Relaxed point defects in Ba7SrTi8O24 (I4mm)

Each is one defect in a periodic cell, named by the atoms that it adds and removes. Nearby atoms may have rearranged, and its site needn't be the most stable one. Unless it was free, the lattice is the bulk crystal's, which may come from another functional.

N in place of one O atom (Ba14NO47Sr2Ti16, charge +1, atomic moments summing to 1.4 μB), relaxed in r2SCAN:
80
Lattice="3.9639 -3.9639 8.1763 -3.9639 3.9639 8.1763 -7.9278 -7.9278 0" pbc="T T T"
Ti -5.922 -5.939 2.062
Ti -1.99 -2.001 2.079
O -5.907 -5.911 3.902
O -2.016 -2.025 3.915
Ba -7.91 -7.939 4.015
Sr -3.964 -3.966 4.074
O -5.929 -7.93 5.987
O -7.947 -5.934 5.978
O -3.967 -5.907 5.972
O -5.927 -3.965 5.973
O -2.005 -3.964 5.97
O -3.964 -2.024 5.971
O 0.012 -1.999 5.988
O -1.991 -0.048 5.979
Ti -5.923 -5.932 6.127
Ti -1.985 -5.903 6.129
Ti -5.932 -1.995 6.125
Ti -1.999 -2.027 6.129
Ti 1.979 -2 6.126
Ti -1.99 1.851 6.111
O -5.936 -9.915 7.978
O -9.914 -5.937 7.958
O -5.944 -5.942 7.979
O -1.984 -5.934 7.976
O -5.944 -1.988 7.975
O -1.985 -1.994 7.976
Ba -7.907 -7.939 8.115
Ba -3.98 -7.918 8.132
Ba -7.9 -3.968 8.14
Ba -3.972 -3.967 8.146
Ba 0.012 -3.963 8.13
Ba -3.981 -0.013 8.135
Ba 3.942 -3.961 8.154
O -3.967 -9.9 10.112
O -5.962 -7.927 10.109
O -1.966 -7.929 10.09
O -7.925 -5.968 10.102
O -3.965 -5.956 10.113
O 0.001 -5.961 10.093
O -9.9 -3.963 10.101
O -5.957 -3.971 10.128
O -1.972 -3.962 10.109
O 1.977 -3.956 10.127
O -7.926 -1.967 10.091
O -3.966 -1.974 10.108
O 0.002 -1.959 10.102
O -5.963 0.001 10.102
O -1.959 0.004 10.091
O -3.966 1.974 10.106
Ti -9.897 -5.955 10.235
Ti -1.958 -5.959 10.238
Ti -1.97 -1.978 10.233
Ti -5.953 -9.895 10.26
Ti -5.951 -5.965 10.259
Ti -5.955 -1.966 10.256
O -5.978 -9.86 12.114
O -5.973 -5.994 12.113
O -1.942 -5.983 12.081
O -5.982 -1.938 12.092
O -1.944 -1.942 12.077
O -1.946 1.947 12.078
Ba -3.923 -7.93 12.171
Ba -7.938 -3.956 12.195
Ba -3.944 -3.951 12.188
Ba -0.01 -3.974 12.19
Ba -3.959 -0.001 12.197
Sr -0.073 -0.002 12.173
N -5.96 -7.928 14.15
O -7.897 -5.995 14.137
O 0.026 -1.937 14.137
O -1.946 0 14.144
O -3.978 -5.957 14.153
O -1.964 -3.962 14.163
O -5.953 -3.917 14.155
O -3.955 -1.965 14.163
Ti -5.951 -5.816 14.288
Ti -1.976 -1.968 14.301
O -5.948 -5.953 16.134
O -1.97 -1.973 16.151
Ba -3.943 -3.952 16.295

N in place of one O atom (Ba14NO47Sr2Ti16, charge +3), loosely relaxed in r2SCAN:
80
Lattice="3.9639 -3.9639 8.1763 -3.9639 3.9639 8.1763 -7.9278 -7.9278 0" pbc="T T T"
Ba -0.007 -0.007 0.001
Ti -5.857 -5.958 2.07
Ti -2.019 -2.022 2.086
O -2.01 -2.009 3.923
Ba -7.905 -7.914 4.047
O -5.93 -5.918 3.959
Sr -3.921 -3.946 4.083
O -3.981 -5.936 5.934
O -5.934 -3.983 5.946
O -5.927 -7.956 5.998
O -7.958 -5.93 5.997
Ti -5.861 -5.862 5.961
O -2.012 -3.99 5.971
O -3.988 -2.016 5.972
O -0.008 -1.989 5.991
O -1.988 -0.009 5.997
Ti -1.94 -5.888 6.12
Ti -5.888 -1.94 6.121
Ti -1.919 -1.92 6.112
Ti -5.898 -9.855 6.157
Ti -9.86 -5.893 6.156
O -5.887 -5.89 7.938
O -5.935 -9.858 8.023
O -1.995 -5.957 7.967
O -9.865 -5.915 8.031
Ba -3.845 -3.856 8.033
O -5.962 -1.994 7.974
O -1.963 -1.957 7.971
Ba -7.925 -7.92 8.069
Ba -3.928 -7.918 8.087
Ba -7.917 -3.933 8.076
Ba 0.005 -3.937 8.118
Ba -3.934 0.012 8.114
Ti -5.689 -5.685 9.769
O -4.036 -9.822 10.128
O -1.964 -7.891 10.129
O -3.916 -5.892 10.135
O 0.024 -5.938 10.118
O -9.86 -3.946 10.135
O -5.922 -3.908 10.128
O -1.96 -3.929 10.106
O 1.977 -3.935 10.15
O -7.954 -1.946 10.131
O -3.994 -1.944 10.103
O -0.006 -1.93 10.111
O -5.964 0.03 10.121
O -1.959 0.028 10.112
O -3.942 1.987 10.144
O -6.096 -7.695 10.19
O -7.741 -6.056 10.152
Ti -1.896 -5.975 10.269
Ti 1.984 -2.073 10.281
Ti -1.903 -1.994 10.252
Ti -5.876 -1.899 10.259
Ti -2.075 1.912 10.269
N -6.752 -6.689 11.025
O -9.854 -5.994 12.098
O -1.949 -5.96 12.099
O -1.971 -1.967 12.101
O -5.965 -1.949 12.091
O 1.916 -1.923 12.114
Ba -3.98 -7.926 12.191
Ba -7.913 -3.992 12.194
Ba -3.902 -3.915 12.231
Ba -0.001 -3.956 12.25
Ba -3.945 -0.005 12.252
Sr -0.183 -0.194 12.492
O -6.011 -7.919 14.149
O -7.921 -6.011 14.149
O -4.061 -5.989 14.121
O -5.986 -4.062 14.121
O -2.009 -3.995 14.2
O -3.989 -2.013 14.193
O -0.041 -2.002 14.235
O -1.998 -0.043 14.236
Ti -1.965 -1.962 14.395
Ti -5.943 -5.942 14.467
O -1.991 -1.985 16.24
O -5.952 -5.942 16.272
Ba -3.946 -3.948 16.293

N in place of one O atom (Ba14NO47Sr2Ti16, atomic moments summing to 0.7 μB), loosely relaxed in r2SCAN:
80
Lattice="3.9639 -3.9639 8.1763 -3.9639 3.9639 8.1763 -7.9278 -7.9278 0" pbc="T T T"
Ti -5.926 -5.929 2.053
Ti -1.99 -2 2.068
O -5.916 -5.908 3.906
O -2.019 -2.026 3.907
Ba -7.919 -7.931 4.021
Sr -3.958 -3.966 4.079
O -5.932 -7.93 5.984
O -7.953 -5.921 5.985
O -3.975 -5.903 5.967
O -5.933 -3.963 5.967
O -2.005 -3.968 5.965
O -3.973 -2.028 5.968
O 0.02 -2.005 5.983
O -1.989 -0.06 5.983
Ti -5.924 -5.926 6.116
Ti -1.988 -5.933 6.127
Ti -5.93 -1.996 6.12
Ti -1.994 -1.992 6.127
Ti 1.978 -2.002 6.115
Ti -1.99 1.967 6.144
O -5.934 -9.919 7.967
O -5.946 -5.936 7.968
O -1.984 -5.934 7.981
O -5.946 -1.987 7.97
O -1.984 -1.995 7.983
O -1.985 1.935 8.018
Ba -7.917 -7.934 8.107
Ba -3.971 -7.922 8.121
Ba -7.932 -3.964 8.135
Ba -3.96 -3.963 8.134
Ba 0 -3.965 8.12
Ba -3.966 -0.007 8.124
O -3.966 -9.9 10.105
O -5.967 -7.927 10.106
O -1.967 -7.919 10.108
O -7.926 -5.963 10.095
O -3.963 -5.951 10.099
O -0.002 -5.961 10.091
O -9.901 -3.962 10.11
O -5.953 -3.953 10.1
O -1.974 -3.963 10.115
O 1.975 -3.972 10.101
O -7.926 -1.962 10.098
O -3.963 -1.973 10.108
O -0.001 -1.969 10.088
O -5.962 0.001 10.088
O -1.958 -0.006 10.111
O -3.966 1.97 10.113
Ti -5.953 -5.953 10.244
Ti -1.963 -5.958 10.244
Ti -5.955 -1.97 10.245
Ti -1.964 -1.976 10.243
Ti 1.975 -1.978 10.245
Ti -1.964 1.963 10.229
O -9.868 -5.982 12.084
O -1.952 -5.976 12.09
O -5.97 -5.936 12.07
O -1.938 -1.951 12.089
O 1.952 -1.99 12.072
O -5.979 -1.94 12.084
Ba -3.964 -7.928 12.176
Ba -7.931 -3.962 12.2
Ba -3.96 -3.961 12.199
Ba 0.003 -3.968 12.201
Ba -3.961 -0.001 12.198
Sr -0.007 0.001 12.202
O -7.894 -6.003 14.145
O 0.032 -1.932 14.149
O -1.94 -0.004 14.143
N -5.968 -7.929 14.156
O -3.985 -5.971 14.164
O -1.966 -3.964 14.163
O -5.954 -3.912 14.16
O -3.945 -1.964 14.162
Ti -5.953 -5.926 14.323
Ti -1.98 -1.967 14.297
O -1.968 -1.975 16.148
O -5.949 -5.898 16.193
Ba -7.92 -7.929 16.329
Ba -3.957 -3.957 16.285

N in place of one O atom (Ba14NO47Sr2Ti16, charge +2, atomic moments summing to 0.7 μB), loosely relaxed in r2SCAN:
80
Lattice="3.9639 -3.9639 8.1763 -3.9639 3.9639 8.1763 -7.9278 -7.9278 0" pbc="T T T"
Ba -0.04 -0.025 0.089
Ti -5.952 -5.942 2.072
Ti -2.037 -2.005 2.113
O -5.924 -5.897 3.919
O -2.027 -2.001 3.949
Ba -7.933 -7.9 4.016
Sr -3.99 -3.974 4.062
O -5.868 -8.017 5.967
O -8.011 -5.905 5.978
O -3.994 -5.9 5.968
O -5.939 -3.973 5.985
O -2.019 -3.947 5.984
O -3.969 -2.02 5.976
O -0.042 -1.963 5.999
O -2.027 -0.009 5.995
Ti -5.884 -5.867 6.11
Ti -1.956 -5.888 6.138
Ti -2.089 -2.013 6.135
Ti 1.757 -1.987 6.078
Ti -1.989 1.883 6.123
Ti -5.909 -1.917 6.15
O -5.874 -9.923 7.912
O -9.93 -5.907 7.97
O -5.959 -5.945 7.959
O -1.99 -5.929 7.984
O -5.935 -1.961 7.994
O -2.009 -1.974 7.982
Ba -7.92 -7.902 8.118
Ba -7.907 -3.968 8.146
Ba -3.988 -3.973 8.149
Ba -0.002 -3.965 8.146
Ba -3.992 -7.884 8.158
Ba 0.041 -7.859 8.156
Ba -3.981 0.032 8.16
O -3.952 -9.868 10.121
O -5.964 -7.894 10.118
O -1.95 -7.894 10.116
O -7.913 -5.932 10.114
O -3.947 -5.931 10.107
O 0.014 -5.924 10.113
O -9.891 -3.93 10.131
O -5.946 -3.922 10.105
O -1.975 -3.928 10.101
O 1.978 -3.93 10.145
O -7.92 -1.934 10.104
O -3.951 -1.944 10.102
O 0.021 -1.941 10.058
O -5.956 0.043 10.115
O -1.947 0.049 10.087
Ti -5.993 -1.983 10.247
Ti -2.021 -2.015 10.195
O -3.929 1.996 10.173
Ti -5.971 -5.96 10.275
Ti -1.998 -5.983 10.257
Ti 1.954 -1.977 10.256
Ti -1.984 1.958 10.266
Sr -0.114 -0.121 11.986
O -1.949 -5.963 12.096
O -5.93 -5.899 12.101
O -5.987 -1.931 12.09
O -1.956 -1.937 12.052
O 1.927 -1.927 12.097
Ba -3.95 -7.914 12.189
O -9.802 -5.998 12.156
Ba -0.029 -3.952 12.184
Ba -7.938 -3.927 12.166
Ba -3.939 -3.92 12.178
Ba -3.986 -0.018 12.177
N -6.103 -7.807 14.116
O -7.239 -7.06 14.063
O -0.034 -1.944 14.144
O -2.003 0.007 14.137
O -3.903 -5.911 14.181
O -6.067 -3.953 14.166
O -1.96 -3.974 14.177
O -4.019 -1.997 14.164
Ti -5.738 -5.781 14.342
Ti -1.918 -1.908 14.301
O -5.938 -5.898 16.164
O -1.976 -1.948 16.156

N in place of one O atom (Ba14NO47Sr2Ti16, charge -1), loosely relaxed in r2SCAN:
80
Lattice="3.9639 -3.9639 8.1763 -3.9639 3.9639 8.1763 -7.9278 -7.9278 0" pbc="T T T"
Ti -5.931 -5.933 2.019
Ti -1.995 -1.998 2.063
O -5.915 -5.912 3.884
O -2.022 -2.022 3.911
Ba -0.001 -0.007 4.014
Sr -3.965 -3.964 4.069
O -5.942 -7.938 5.976
O -7.938 -5.945 5.971
O -3.961 -5.913 5.953
O -5.911 -3.962 5.959
O -2.011 -3.963 5.972
O -3.955 -2.014 5.967
O -0.002 -1.997 5.98
O -1.993 -0.012 5.986
Ti -9.917 -5.93 6.126
Ti -5.936 -5.939 6.11
Ti -1.992 -5.93 6.122
Ti -5.947 -1.994 6.122
Ti -1.998 -1.985 6.124
Ti 1.981 -1.99 6.126
O -5.942 -5.939 7.929
O -1.992 -5.932 7.979
O -5.933 -1.988 7.979
O -1.988 -1.986 7.982
O 1.968 -1.99 7.983
O -1.989 1.97 7.986
Ba -7.92 -7.92 8.097
Ba -3.965 -7.931 8.111
Ba -7.934 -3.964 8.115
Ba -3.971 -3.971 8.139
Ba -0.007 -3.97 8.114
Ba -3.967 -0.001 8.113
O -3.977 -9.908 10.107
O -5.968 -7.957 10.094
O -1.966 -7.921 10.094
O -7.959 -5.966 10.089
O -3.942 -5.955 10.11
O -0.003 -5.962 10.086
O -9.91 -3.972 10.11
O -1.972 -3.959 10.114
O 1.966 -3.974 10.108
O -5.955 -3.938 10.116
O -7.924 -1.965 10.09
O -3.962 -1.969 10.107
O -0.008 -1.971 10.09
O -5.967 0.001 10.088
O -1.973 -0.005 10.094
O -3.98 1.967 10.103
Ti -5.959 -9.887 10.244
Ti -9.883 -5.961 10.243
Ti -1.979 -5.96 10.241
Ti -5.958 -1.982 10.242
Ti -1.967 -1.97 10.241
Ti -5.962 -5.966 10.364
O -1.94 -5.975 12.091
O -5.979 -1.94 12.09
O -1.944 -1.942 12.087
O 1.939 -1.95 12.093
O -1.951 1.94 12.093
Ba -3.948 -7.942 12.205
N -5.98 -5.981 12.169
Ba -3.95 -3.951 12.205
Ba 0.007 -3.968 12.203
Ba -7.948 -3.949 12.205
Ba -3.969 0.005 12.202
Sr -0.006 -0.004 12.271
O -0.006 -1.96 14.145
O -5.972 -7.955 14.189
O -7.949 -5.976 14.183
O -3.936 -5.956 14.185
Ti -5.971 -5.945 14.22
O -1.968 -3.962 14.162
O -5.955 -3.946 14.187
O -3.965 -1.973 14.156
O -1.959 -0.004 14.15
Ti -1.972 -1.975 14.301
O -5.948 -5.948 16.201
O -1.98 -1.977 16.151
Ba -7.919 -7.918 16.305
Ba -3.975 -3.968 16.273

Bi in place of one Ti atom (Ba14BiO48Sr2Ti15, charge +1), loosely relaxed in r2SCAN:
80
Lattice="3.9639 -3.9639 8.1763 -3.9639 3.9639 8.1763 -7.9278 -7.9278 0" pbc="T T T"
Ti -5.931 -5.935 2.058
Ti -1.99 -1.991 2.072
O -2.018 -2.016 3.904
O -5.915 -5.912 3.953
Ba -0.001 -0.004 4.041
Sr -3.958 -3.958 4.103
O -5.937 -7.918 5.992
O -7.922 -5.937 5.986
Ti -5.935 -5.936 6.039
O -3.975 -5.919 5.97
O -5.923 -3.973 5.975
O -2.013 -3.961 5.978
O -3.963 -2.013 5.973
O -0.007 -1.989 5.985
O -1.993 -0.004 5.99
Ti -1.981 -5.936 6.128
Ti -5.935 -1.982 6.128
Ti -1.989 -1.99 6.12
Ti 1.991 -1.998 6.129
Ti -1.998 1.99 6.13
O -5.939 -5.935 7.994
O -1.978 -5.944 7.974
O -5.946 -1.975 7.973
O -1.987 -1.984 7.977
O 1.98 -1.999 7.974
O -2.003 1.982 7.975
Ba -3.932 -7.963 8.081
Ba -0.002 -3.961 8.109
Ba -7.964 -3.93 8.079
Ba -3.93 -3.928 8.102
Ba -3.962 -0.003 8.109
Ba -0.031 -0.032 8.072
O -3.96 -9.91 10.122
O -5.973 -8.005 10.067
O -1.955 -7.933 10.114
O -8.007 -5.963 10.061
Bi -5.952 -5.951 10.122
O 0.01 -5.959 10.091
O -3.887 -5.95 10.096
O -9.915 -3.954 10.125
O -1.965 -3.966 10.119
O 1.973 -3.97 10.115
O -5.95 -3.886 10.099
O -7.936 -1.956 10.108
O -3.971 -1.962 10.115
O -0.004 -1.982 10.099
O -5.962 0.011 10.095
O -1.982 0.001 10.103
O -3.973 1.974 10.112
Ti -1.901 -5.96 10.255
Ti -1.963 -1.968 10.254
Ti 1.969 -2.029 10.252
Ti -5.957 -1.901 10.256
Ti -2.029 1.964 10.252
O -1.928 -5.985 12.094
O 1.95 -1.961 12.091
O -5.987 -1.927 12.094
O -1.95 -1.947 12.096
O -1.963 1.953 12.091
Ba -3.952 -7.94 12.216
O -6.008 -6.007 12.186
Ba -7.943 -3.953 12.216
Ba -0.007 -3.959 12.222
Ba -3.937 -3.939 12.218
Ba -3.958 -0.004 12.222
Sr -0.032 -0.032 12.298
O -0.005 -1.951 14.142
O -1.954 -0.002 14.148
O -5.972 -7.935 14.169
O -7.936 -5.971 14.165
O -3.961 -5.955 14.161
O -5.958 -3.959 14.165
O -1.976 -3.961 14.165
O -3.965 -1.975 14.16
Ti -5.953 -5.954 14.283
Ti -1.972 -1.973 14.314
O -5.948 -5.946 16.16
O -1.977 -1.975 16.164
Ba -7.924 -7.922 16.303
Ba -3.966 -3.966 16.271

Bi in place of one Ti atom (Ba14BiO48Sr2Ti15, charge -1), loosely relaxed in r2SCAN:
80
Lattice="3.9639 -3.9639 8.1763 -3.9639 3.9639 8.1763 -7.9278 -7.9278 0" pbc="T T T"
O -5.98 -5.982 0.16
Ti -5.892 -5.891 2.033
Ti -1.968 -1.968 2.053
O -2.025 -2.022 3.899
Ba -7.922 -7.919 4.026
O -5.941 -5.94 4.022
Sr -3.941 -3.941 4.078
O -2.048 -7.704 5.93
O -7.704 -2.048 5.931
O -5.968 -7.96 6.027
O -7.963 -5.967 6.024
O -3.999 -5.902 6.01
O -5.9 -3.998 6.013
O -2.034 -3.934 5.962
O -3.935 -2.03 5.967
O -0.048 -2.008 5.988
O -2.011 -0.046 5.986
Ti -5.876 -5.877 6.06
Ti -1.989 -1.989 6.142
Ti 1.924 -1.941 6.147
Ti -1.929 -5.871 6.155
Ti -5.872 -1.93 6.152
Ti -1.94 1.925 6.151
O -5.958 -5.957 8.028
O -1.984 -5.921 8.03
O -5.924 -1.981 8.029
O -1.995 -1.994 8.011
O 1.961 -2 8.019
O -2.003 1.965 8.021
Ba -7.925 -7.924 8.114
Ba -3.976 -7.902 8.131
Ba -7.901 -3.976 8.131
Ba -3.954 -3.953 8.138
Ba 0.007 -3.959 8.135
Ba -3.959 0.007 8.135
O -5.983 -7.966 10.075
O -7.968 -5.984 10.073
O -3.98 -5.975 10.094
O -0.018 -5.985 10.082
Ti -5.926 -5.928 10.113
O -5.973 -3.98 10.096
O -1.994 -3.987 10.132
O 1.954 -4 10.096
O -3.987 -1.995 10.127
O -0.039 -1.989 10.106
O -5.985 -0.016 10.086
O -1.988 -0.038 10.111
O -4.003 1.953 10.093
Ti -5.922 -9.876 10.238
O -4.015 -9.923 10.163
O -1.978 -7.938 10.164
Ti -9.876 -5.92 10.238
Ti -1.932 -5.925 10.247
O -9.924 -4.014 10.167
O -7.939 -1.982 10.161
Ti -5.926 -1.933 10.246
Ti -1.941 -1.939 10.243
O -6.016 -6.013 11.959
O -1.91 -5.977 12.086
O -1.96 -1.958 12.106
O 1.927 -2.005 12.075
O -5.979 -1.909 12.083
O -2.008 1.929 12.078
Ba -3.939 -7.954 12.179
Ba 0.01 -3.959 12.205
Ba -7.952 -3.938 12.179
Ba -3.938 -3.936 12.187
Ba -3.961 0.008 12.205
Sr -0.026 -0.026 12.209
O -6.067 -8.148 14.059
O -8.148 -6.061 14.064
Bi -5.958 -5.959 14.234
O -1.974 -3.987 14.186
O -3.989 -1.972 14.182
O -0.056 -2.025 14.182
O -2.026 -0.053 14.185
Ti -1.931 -1.93 14.311
O -1.997 -1.995 16.186
Ba -3.943 -3.942 16.303
Ba -0.018 -0.016 16.329

Bi in place of one Ti atom (Ba14BiO48Sr2Ti15, atomic moments summing to 1 μB), relaxed in r2SCAN:
80
Lattice="3.9639 -3.9639 8.1763 -3.9639 3.9639 8.1763 -7.9278 -7.9278 0" pbc="T T T"
O -5.968 -5.97 0.063
Ti -5.894 -5.891 2.04
Ti -1.965 -1.963 2.067
O -2.027 -2.025 3.913
Ba -7.924 -7.921 4.023
O -5.933 -5.933 3.981
Sr -3.942 -3.942 4.068
O -5.967 -7.96 6.016
O -2.032 -7.776 5.96
O -7.963 -5.966 6.013
O -4 -5.917 6
O -5.917 -4 6.004
O -2.031 -3.95 5.971
O -7.777 -2.031 5.96
O -3.951 -2.029 5.972
O -0.037 -2.007 5.993
O -2.01 -0.035 5.993
Ti -5.882 -5.882 6.077
Ti -1.934 -5.872 6.149
Ti -1.987 -1.987 6.139
Ti -5.872 -1.934 6.146
Ti 1.923 -1.941 6.145
Ti -1.942 1.923 6.148
O -5.955 -5.954 8.033
O -1.991 -5.925 8.013
O -5.928 -1.988 8.012
O -1.995 -1.993 7.997
O 1.958 -1.996 8.006
O -1.999 1.961 8.007
Ba -7.925 -7.924 8.119
Ba -3.978 -7.904 8.134
Ba -7.904 -3.978 8.134
Ba -3.953 -3.951 8.139
Ba 0.007 -3.962 8.138
Ba -3.962 0.007 8.138
O -4.009 -9.925 10.146
O -5.984 -7.963 10.088
O -1.985 -7.947 10.144
O -7.964 -5.986 10.085
O -3.992 -5.977 10.1
O -0.023 -5.99 10.093
Ti -5.923 -5.922 10.126
O -5.975 -3.993 10.103
O -1.997 -3.993 10.13
O 1.952 -4.002 10.107
O -7.947 -1.989 10.14
O -3.992 -1.998 10.125
O -0.037 -1.989 10.106
O -5.989 -0.023 10.098
O -1.987 -0.037 10.111
O -4.002 1.95 10.103
Ti -5.926 -9.87 10.246
Ti -9.872 -5.923 10.246
Ti -1.93 -5.923 10.249
O -9.924 -4.01 10.15
Ti -5.925 -1.928 10.25
Ti -1.939 -1.936 10.243
O -6.012 -6.009 12.012
O -1.929 -5.985 12.092
O -1.96 -1.957 12.101
O 1.931 -1.986 12.086
O -5.986 -1.928 12.09
O -1.989 1.933 12.088
Ba -3.937 -7.95 12.175
Ba 0.01 -3.958 12.204
Ba -7.949 -3.937 12.175
Ba -3.936 -3.933 12.182
Ba -3.959 0.01 12.203
Sr -0.028 -0.027 12.203
O -6.045 -8.09 14.097
O -8.091 -6.042 14.098
Bi -5.959 -5.958 14.227
O -1.976 -3.995 14.179
O -3.996 -1.976 14.175
O -0.045 -2.01 14.171
O -2.011 -0.043 14.175
Ti -1.928 -1.927 14.308
O -1.994 -1.993 16.178
Ba -3.938 -3.937 16.304
Ba -0.02 -0.018 16.334

As in place of one O atom (AsBa14O47Sr2Ti16, charge -1), loosely relaxed in r2SCAN:
80
Lattice="3.9639 -3.9639 8.1763 -3.9639 3.9639 8.1763 -7.9278 -7.9278 0" pbc="T T T"
O -5.935 -5.936 0.029
Ti -5.949 -5.951 1.979
Ti -1.952 -1.953 2.073
O -2.036 -2.035 3.933
Ba -4.031 -7.816 4.002
O -5.919 -5.914 3.969
Ba -7.821 -4.025 4.009
Ba -0.001 -0.001 4.009
Sr -3.944 -3.942 4.052
O -5.956 -7.936 5.984
O -7.936 -5.957 5.981
Ti -5.941 -5.94 5.999
O -3.956 -5.926 5.964
O -5.922 -3.956 5.968
O -2.013 -3.995 5.96
O -3.984 -2.02 5.955
O -0.039 -2.007 5.966
O -2.006 -0.043 5.969
Ti -5.861 -9.928 6.131
Ti -9.933 -5.851 6.132
Ti -1.978 -5.9 6.128
Ti -5.914 -1.975 6.131
Ti -1.948 -1.935 6.094
O -4.015 -9.918 6.212
O -9.914 -4.018 6.212
O -5.936 -5.933 7.918
O -1.963 -5.916 7.989
O -5.916 -1.961 7.992
O -1.987 -1.985 7.983
O 1.921 -2.033 8.005
Ba -0.012 -0.01 8.045
O -2.036 1.924 8.008
Ba -3.949 -7.92 8.09
Ba -7.923 -3.946 8.091
Ba -3.93 -3.927 8.055
Ba 0.006 -3.948 8.116
Ba -3.951 0.008 8.116
O -5.941 -7.994 9.896
O -7.995 -5.935 9.896
Ti -5.868 -5.87 9.897
O -3.942 -5.933 9.981
O -5.933 -3.938 9.987
O -3.966 -9.918 10.141
O -1.969 -7.915 10.138
O -0.026 -5.97 10.109
O -9.921 -3.961 10.143
O -1.978 -3.955 10.09
O 1.955 -4.007 10.139
O -7.917 -1.968 10.134
O -3.957 -1.975 10.086
O -0.023 -1.973 10.111
O -5.971 -0.023 10.114
O -1.969 -0.02 10.115
O -4.008 1.956 10.135
Ti -5.978 -9.809 10.201
Ti -9.81 -5.98 10.2
Ti -1.942 -5.954 10.217
Ti -1.994 -1.996 10.198
Ti -5.952 -1.945 10.218
O -6.006 -9.796 12.092
As -6.135 -6.147 12.143
O -9.798 -6.003 12.094
O -1.986 -5.942 12.083
O -5.944 -1.986 12.085
O -1.991 -1.989 12.074
Ba 0.008 -3.959 12.195
Ba -3.925 -3.927 12.19
Sr -0.216 -0.213 12.227
Ba -3.959 0.01 12.195
O -0.025 -1.971 14.148
O -1.975 -3.958 14.18
O -3.957 -1.983 14.175
O -1.972 -0.026 14.152
O -3.945 -5.942 14.287
O -5.941 -3.958 14.291
Ti -1.99 -1.988 14.327
Ti -5.888 -5.872 14.416
O -1.985 -1.983 16.184
Ba -3.943 -3.942 16.323
Ba -0.011 -0.007 16.346

As in place of one O atom (AsBa14O47Sr2Ti16, charge +1), loosely relaxed in r2SCAN:
80
Lattice="3.9639 -3.9639 8.1763 -3.9639 3.9639 8.1763 -7.9278 -7.9278 0" pbc="T T T"
Ba -3.877 -3.877 0.023
Ba -0.052 0.009 0.075
Ti -5.924 -5.91 2.065
Ti -1.995 -1.984 2.111
O -5.928 -5.917 3.936
Ba -7.901 -7.927 4.035
O -2.005 -2.019 3.952
Sr -3.966 -3.972 4.05
O -5.865 -7.997 5.973
O -2.103 -7.792 5.986
O -8.058 -5.887 5.998
O -4.005 -5.863 5.974
O -5.965 -3.959 5.976
O -2.015 -3.957 5.957
O -3.952 -2.031 5.984
O 0.047 -2.031 6.001
O -1.974 -0.103 6.01
O -4.009 1.818 6.048
Ti -5.861 -5.891 6.092
Ti -2.045 -2.056 6.134
Ti 1.903 -2.036 6.088
Ti -5.915 -1.945 6.143
Ti -1.916 -5.879 6.15
Ti -1.991 1.747 6.213
O -5.897 -9.939 7.934
O -5.963 -5.953 7.947
O -1.97 -5.916 8.002
O -5.94 -1.97 7.988
O -1.986 -2.027 7.986
O -1.911 -9.763 8.123
Ba -7.875 -7.96 8.112
Ba -7.913 -3.977 8.135
Ba -3.985 -3.977 8.136
Ba 0.03 -3.968 8.149
O -2.002 1.902 8.06
Ba -4.001 -7.9 8.153
Ba -3.999 -0.023 8.175
O -5.96 -3.913 10.042
O -3.954 -9.887 10.125
O -7.933 -5.972 10.097
O -3.94 -5.95 10.064
O 0.007 -5.95 10.131
O -9.9 -3.963 10.103
O -1.972 -3.962 10.102
O 1.97 -3.987 10.123
O -3.96 -1.989 10.104
O 0.007 -1.963 10.076
O -7.925 -1.949 10.146
O -5.955 0.015 10.124
O -1.998 -0.015 10.055
O -3.964 1.981 10.142
O -5.972 -7.928 10.167
O -1.947 -7.906 10.151
Ti -1.971 -5.952 10.243
Ti -5.949 -5.93 10.241
Ti -2.013 -2.013 10.186
Ti -1.997 1.991 10.191
Ti -5.978 -1.991 10.258
Ti 1.97 -1.974 10.295
Sr -0.271 -0.03 11.834
O -5.873 -5.744 12.001
O -1.947 -1.961 12.05
Ba -3.896 -7.895 12.135
O -1.957 -5.956 12.096
O 1.957 -2.082 12.088
O -5.974 -1.942 12.096
O -1.936 1.929 12.08
Ba -7.926 -3.981 12.189
Ba -0.019 -3.978 12.186
Ba -3.929 -3.916 12.175
Ba -3.967 -0.021 12.176
As -6.343 -7.762 13.883
O -7.639 -6.339 14.139
O -1.929 -0.038 14.116
O -3.922 -5.871 14.219
O -1.996 -3.991 14.171
O -3.997 -1.977 14.176
Ti -1.898 -1.963 14.31
Ti -5.739 -5.623 14.48
O -1.976 -1.963 16.167
